Relaxed structures: Ca(OH)2 on HgI2

In the stack, the two sheets are strained by up to about 3% to share a cell.

The stack (Ca17H34Hg10I20O34), relaxed in r2SCAN+rVV10:
115
Lattice="9.6134 0 0 0.3337 19.7182 0 0 0 24.3112" pbc="T T F"
I 1.94 0.984 6.995
I 5.815 2.958 6.993
I 9.693 4.931 6.989
I 3.967 6.902 6.988
I 7.844 8.872 6.998
I 2.106 10.846 7
I 5.984 12.819 6.999
I 0.251 14.791 7.005
I 4.129 16.759 7.003
I 8.005 18.727 6.997
Hg 3.884 1.961 8.8
Hg 7.746 3.963 8.792
Hg 2.02 5.925 8.778
Hg 5.906 7.874 8.794
Hg 0.166 9.858 8.806
Hg 4.04 11.84 8.806
Hg 7.918 13.805 8.804
Hg 2.192 15.776 8.809
Hg 6.071 17.748 8.805
Hg 0.345 19.698 8.797
I 8.65 1.959 10.56
I 2.959 3.959 10.569
I 6.837 5.922 10.616
I 1.095 7.873 10.599
I 5.005 9.863 10.58
I 8.88 11.844 10.606
I 3.11 13.801 10.623
I 6.987 15.775 10.616
I 1.263 17.749 10.625
I 5.114 19.705 10.614
H 5.811 0.955 13.111
H 9.226 2.114 13.137
H 2.989 3.246 13.136
H 6.389 4.411 13.106
H 0.2 5.584 13.094
H 3.627 6.745 13.093
H 7.049 7.91 13.098
H 0.838 9.079 13.118
H 4.219 10.219 13.131
H 7.631 11.369 13.112
H 1.452 12.545 13.096
H 4.883 13.714 13.1
H 8.302 14.865 13.105
H 2.085 16.017 13.099
H 5.481 17.177 13.096
H 8.897 18.332 13.097
H 2.713 19.496 13.095
O 5.768 0.947 14.073
O 9.186 2.101 14.098
O 2.984 3.254 14.098
O 6.397 4.42 14.069
O 0.198 5.582 14.058
O 3.604 6.739 14.056
O 7.012 7.903 14.06
O 0.815 9.069 14.08
O 4.224 10.226 14.093
O 7.64 11.38 14.075
O 1.444 12.542 14.059
O 4.854 13.698 14.062
O 8.266 14.854 14.067
O 2.069 16.019 14.061
O 5.48 17.184 14.059
O 8.893 18.341 14.06
O 2.691 19.501 14.058
Ca 0.311 0.167 15.208
Ca 3.724 1.326 15.213
Ca 7.136 2.491 15.215
Ca 0.935 3.652 15.216
Ca 4.349 4.81 15.208
Ca 7.763 5.971 15.202
Ca 1.56 7.131 15.204
Ca 4.968 8.288 15.207
Ca 8.381 9.449 15.21
Ca 2.181 10.614 15.215
Ca 5.595 11.771 15.211
Ca 9.009 12.926 15.204
Ca 2.809 14.088 15.204
Ca 6.219 15.249 15.204
Ca 9.631 16.406 15.202
Ca 3.433 17.57 15.202
Ca 6.847 18.731 15.204
O 7.877 0.555 16.349
O 8.501 4.043 16.349
O 2.3 5.203 16.347
O 5.716 6.359 16.344
O 9.126 7.516 16.345
O 2.922 8.677 16.347
O 6.338 9.835 16.348
O 9.747 10.997 16.348
O 6.965 13.321 16.346
O 0.76 14.476 16.343
O 4.173 15.641 16.343
O 7.587 16.797 16.342
O 1.385 17.95 16.341
O 4.799 19.113 16.346
O 1.675 1.713 16.351
O 5.09 2.879 16.351
O 3.547 12.163 16.351
H 7.86 0.555 17.312
H 1.66 1.715 17.313
H 5.072 2.877 17.313
H 8.484 4.039 17.311
H 2.285 5.198 17.309
H 5.698 6.356 17.307
H 9.109 7.515 17.307
H 2.908 8.674 17.31
H 6.321 9.834 17.31
H 9.732 10.996 17.311
H 3.533 12.158 17.313
H 6.947 13.316 17.308
H 0.744 14.475 17.305
H 4.157 15.636 17.306
H 7.57 16.795 17.305
H 1.369 17.953 17.304
H 4.782 19.114 17.309
